Relaxed structures: Ibam SiSe2(010) on C2/m BiS2(10-1)

3 cells of SiSe2(010) on 2 of BiS2(10-1), with [101] along [010]; the film is strained by +1.4% and −4.3% in the plane and +3.0% along its normal. The learned potential PET-MAD placed the film on the substrate, for up to three pairs of terminations. DFT then relaxed up to 6 Å on each side of the interface, with the rest of the substrate held and the rest of the film rigid, and the same atoms of each slab alone.

The interface (32 Bi, 64 S, 48 Se and 24 Si atoms), relaxed in r2SCAN+rVV10:
168
Lattice="-8.0466 0 0 -4.0233 -12.7182 0 0 0 56" pbc="T T F"
S -8.066 -7.675 7.377
S -4.042 -7.675 7.377
Bi -8.034 -11.441 7.556
Bi -4.011 -11.441 7.556
S -8.062 -1.043 8.129
S -4.038 -1.043 8.129
S -8.053 -4.449 8.741
S -4.029 -4.449 8.741
Bi -10.094 -6.648 8.758
Bi -6.07 -6.648 8.758
S -10.045 -11.153 9.359
S -6.022 -11.153 9.359
S -10.059 -9.33 10.27
S -6.036 -9.33 10.27
S -8.042 -3.639 10.648
S -4.019 -3.639 10.648
Bi -6.034 -1.567 10.717
Bi -2.011 -1.567 10.717
S -8.046 -6.881 11.31
S -4.022 -6.881 11.31
S -8.046 -12.566 11.784
S -4.023 -12.566 11.784
Bi -8.048 -9.316 12.31
Bi -4.024 -9.316 12.31
Bi -6.035 -5.698 12.88
Bi -2.012 -5.698 12.88
S -6.035 -2.412 13.271
S -2.012 -2.412 13.271
S -10.058 -8.139 13.819
S -6.035 -8.139 13.819
Bi -8.047 -0.755 14.24
Bi -4.023 -0.755 14.24
S -10.058 -11.374 14.371
S -6.035 -11.374 14.371
S -8.047 -5.624 14.897
S -4.023 -5.624 14.897
S -8.047 -3.795 15.826
S -4.023 -3.795 15.826
S -10.058 -10.762 16.352
S -6.035 -10.762 16.352
Bi -8.047 -8.664 16.484
Bi -4.023 -8.664 16.484
S -6.035 -1.28 16.904
S -2.012 -1.28 16.904
S -10.058 -7.007 17.452
S -6.035 -7.007 17.452
Bi -6.035 -3.721 17.844
Bi -2.012 -3.721 17.844
Bi -8.047 -0.163 18.544
Bi -4.023 -0.163 18.544
S -8.047 -9.596 18.935
S -4.023 -9.596 18.935
S -8.047 -2.605 19.484
S -4.023 -2.605 19.484
Bi -10.058 -7.939 19.904
Bi -6.035 -7.939 19.904
S -8.047 -5.84 20.035
S -4.023 -5.84 20.035
S -6.035 -0.09 20.561
S -2.012 -0.09 20.561
S -10.058 -10.979 21.491
S -6.035 -10.979 21.491
S -8.047 -5.228 22.016
S -4.023 -5.228 22.016
Bi -6.035 -3.13 22.148
Bi -2.012 -3.13 22.148
S -8.047 -8.463 22.568
S -4.023 -8.463 22.568
S -8.047 -1.472 23.116
S -4.023 -1.472 23.116
Bi -8.047 -10.905 23.508
Bi -4.023 -10.905 23.508
Bi -10.013 -7.286 24.066
Bi -5.979 -7.279 24.059
S -6.02 -4.029 24.615
S -1.998 -4.034 24.615
S -10.081 -9.712 25.076
S -6.038 -9.713 25.078
Bi -8.055 -2.322 25.673
Bi -4.043 -2.328 25.667
S -6.003 -0.24 25.704
S -1.967 -0.239 25.744
S -8.008 -7.288 26.131
S -4.018 -7.284 26.136
S -8.245 -5.46 27.025
S -4.192 -5.43 27.001
S -10.126 -12.182 27.629
Bi -8.314 -10.042 27.569
Bi -4.335 -10.018 27.633
S -6.091 -12.204 27.678
S -5.996 -2.749 28.079
S -1.924 -2.888 28.267
Bi -2.189 -5.216 28.824
Bi -6.212 -5.019 28.817
S -10.147 -9.017 29.03
S -6.227 -8.961 29.027
Se -7.868 -11.983 30.978
Se -4.033 -11.382 31.067
Se -8.24 -7.084 31.242
Se -7.866 -3.358 31.287
Se -4.083 -7.369 31.353
Se -4.043 -3.14 31.351
Si -5.986 -11.655 32.227
Si -4.071 -9.46 32.3
Si -3.928 -1.077 32.347
Si -10.157 -7.291 32.493
Si -8.061 -5.242 32.586
Si -5.96 -3.187 32.567
Se -6.014 -9.729 33.456
Se -10.203 -9.304 33.55
Se -1.999 -0.826 33.527
Se -5.847 -1.168 33.608
Se -1.935 -5.416 33.795
Se -6.153 -5.077 33.83
Se -3.911 -11.784 36.155
Se -8.141 -11.425 36.158
Se -7.934 -7.545 36.155
Se -4.118 -7.186 36.158
Se -3.911 -3.305 36.155
Se -8.142 -2.946 36.158
Si -10.051 -11.602 37.395
Si -8.039 -9.485 37.358
Si -6.028 -7.363 37.395
Si -4.015 -5.246 37.358
Si -2.005 -3.124 37.395
Si -8.039 -1.006 37.358
Se -9.947 -9.663 38.596
Se -6.129 -9.305 38.594
Se -5.923 -5.423 38.596
Se -2.106 -5.065 38.594
Se -1.9 -1.184 38.596
Se -6.129 -0.826 38.594
Se -7.934 -11.784 41.121
Se -4.118 -11.425 41.123
Se -3.911 -7.545 41.121
Se -8.142 -7.186 41.123
Se -7.934 -3.305 41.121
Se -4.118 -2.946 41.123
Si -4.015 -9.485 42.323
Si -8.039 -5.246 42.323
Si -4.015 -1.006 42.323
Si -6.028 -11.602 42.36
Si -10.051 -7.363 42.36
Si -6.028 -3.124 42.36
Se -5.923 -9.663 43.561
Se -10.152 -9.305 43.559
Se -1.9 -5.423 43.561
Se -6.129 -5.065 43.559
Se -5.923 -1.184 43.561
Se -2.106 -0.826 43.559
Se -3.92 -11.801 46.123
Se -8.139 -11.413 46.126
Se -7.944 -7.562 46.123
Se -4.115 -7.173 46.126
Se -3.92 -3.323 46.123
Se -8.139 -2.934 46.126
Si -10.054 -11.605 47.348
Si -8.042 -9.487 47.342
Si -6.031 -7.366 47.348
Si -4.019 -5.247 47.342
Si -2.008 -3.127 47.348
Si -8.042 -1.008 47.342
Se -9.947 -9.691 48.577
Se -6.137 -9.279 48.578
Se -5.924 -5.451 48.577
Se -2.114 -5.04 48.578
Se -1.9 -1.212 48.577
Se -6.137 -0.801 48.578

The strained slab of Ibam SiSe2(010) alone (48 Se and 24 Si atoms), relaxed in r2SCAN+rVV10:
72
Lattice="-8.0466 0 0 -4.0233 -12.7182 0 0 0 30.72" pbc="T T F"
Se -7.91 -11.794 6.649
Se -4.108 -11.378 6.649
Se -3.888 -7.554 6.65
Se -8.132 -7.137 6.649
Se -4.108 -2.899 6.649
Se -7.911 -3.314 6.65
Si -6.009 -11.586 7.888
Si -3.998 -9.466 7.883
Si -10.033 -7.346 7.888
Si -8.021 -5.226 7.884
Si -6.009 -3.107 7.888
Si -3.997 -0.988 7.884
Se -5.918 -9.655 9.105
Se -10.124 -9.277 9.105
Se -1.896 -5.415 9.105
Se -6.1 -5.037 9.105
Se -5.918 -1.176 9.105
Se -2.076 -0.799 9.105
Se -3.89 -11.764 11.659
Se -8.121 -11.405 11.662
Se -7.913 -7.524 11.659
Se -4.097 -7.165 11.662
Se -3.89 -3.285 11.659
Se -8.121 -2.926 11.662
Si -10.03 -11.582 12.898
Si -8.018 -9.465 12.861
Si -6.007 -7.343 12.898
Si -3.994 -5.225 12.861
Si -1.984 -3.103 12.898
Si -8.018 -0.986 12.861
Se -9.926 -9.642 14.099
Se -6.108 -9.284 14.097
Se -5.903 -5.403 14.099
Se -2.085 -5.045 14.097
Se -1.879 -1.164 14.099
Se -6.108 -0.805 14.097
Se -7.913 -11.764 16.624
Se -4.097 -11.405 16.627
Se -3.89 -7.524 16.624
Se -8.121 -7.165 16.627
Se -7.913 -3.285 16.624
Se -4.097 -2.926 16.627
Si -3.994 -9.465 17.826
Si -8.018 -5.225 17.826
Si -3.994 -0.986 17.826
Si -6.007 -11.582 17.864
Si -10.03 -7.343 17.864
Si -6.007 -3.103 17.864
Se -5.902 -9.642 19.064
Se -10.132 -9.284 19.062
Se -1.879 -5.403 19.064
Se -6.108 -5.045 19.062
Se -5.903 -1.164 19.064
Se -2.085 -0.805 19.062
Se -3.9 -11.781 21.627
Se -8.118 -11.392 21.629
Se -7.923 -7.542 21.627
Se -4.094 -7.153 21.629
Se -3.9 -3.302 21.627
Se -8.118 -2.914 21.629
Si -8.021 -9.466 22.846
Si -3.998 -5.227 22.846
Si -8.021 -0.988 22.846
Si -10.033 -11.585 22.852
Si -6.01 -7.346 22.852
Si -1.987 -3.106 22.852
Se -9.926 -9.67 24.081
Se -6.116 -9.259 24.081
Se -5.903 -5.431 24.081
Se -2.093 -5.02 24.081
Se -1.879 -1.191 24.081
Se -6.116 -0.78 24.081
